Relaxed crystal structures

Al4TiO8 (C2/m), relaxed in r2SCAN+rVV10:
{"group": "C2/m", "cell": {"a": 11.681, "b": 2.932, "c": 9.238, "beta": 123.88}, "sites": [["Al", "4i", 0.238, 0, 0.6317], ["Al", "4i", 0.4622, 0, 0.2882], ["Ti", "2a", 0, 0, 0], ["O", "4i", 0.1053, 0, 0.6849], ["O", "4i", 0.1698, 0, 0.2265], ["O", "4i", 0.3567, 0, 0.5438], ["O", "4i", 0.4375, 0, 0.082]]}

SrPt3O6 (Cmmm), relaxed in r2SCAN+rVV10:
{"group": "Cmmm", "cell": {"a": 7.316, "b": 10.36, "c": 3.23}, "sites": [["Sr", "2a", 0, 0, 0], ["Pt", "2b", 0.5, 0, 0], ["Pt", "4f", 0.25, 0.25, 0.5], ["O", "4j", 0, 0.1723, 0.5], ["O", "8p", 0.2011, 0.3681, 0]]}

BaGa2Sb2O7 (R32), relaxed in r2SCAN+rVV10:
{"group": "R32", "cell": {"a": 5.498, "c": 24.436}, "sites": [["Ba", "3a", 0, 0, 0], ["Ga", "6c", 0, 0, 0.4268], ["Sb", "6c", 0, 0, 0.2219], ["O", "3b", 0, 0, 0.5], ["O", "18f", 0.0103, 0.6072, 0.9326]]}

BaGa2Sb2O7 (C2), relaxed in r2SCAN+rVV10:
{"group": "C2", "cell": {"a": 9.621, "b": 5.438, "c": 8.591, "beta": 110.59}, "sites": [["Ba", "2a", 0, 0, 0], ["Ga", "4c", 0.0672, 0.499, 0.718], ["Sb", "4c", 0.2231, 0.0166, 0.6618], ["O", "2b", 0, 0.4231, 0.5], ["O", "4c", 0.0769, 0.4119, 0.1954], ["O", "4c", 0.1164, 0.8208, 0.7753], ["O", "4c", 0.2316, 0.2999, 0.8067]]}

Sr2Zn(OH)6 (P21/c), relaxed in r2SCAN+rVV10:
{"group": "P2_1/c", "cell": {"a": 5.673, "b": 6.152, "c": 9.793, "beta": 124.85}, "sites": [["Sr", "4e", 0.2805, 0.075, 0.7457], ["Zn", "2a", 0, 0, 0], ["O", "4e", 0.1447, 0.0302, 0.2484], ["O", "4e", 0.2168, 0.7179, 0.0472], ["O", "4e", 0.3876, 0.2114, 0.0543], ["H", "4e", 0.2951, 0.5776, 0.8112], ["H", "4e", 0.3061, 0.7178, 0.9873], ["H", "4e", 0.2852, 0.1801, 0.4672]]}
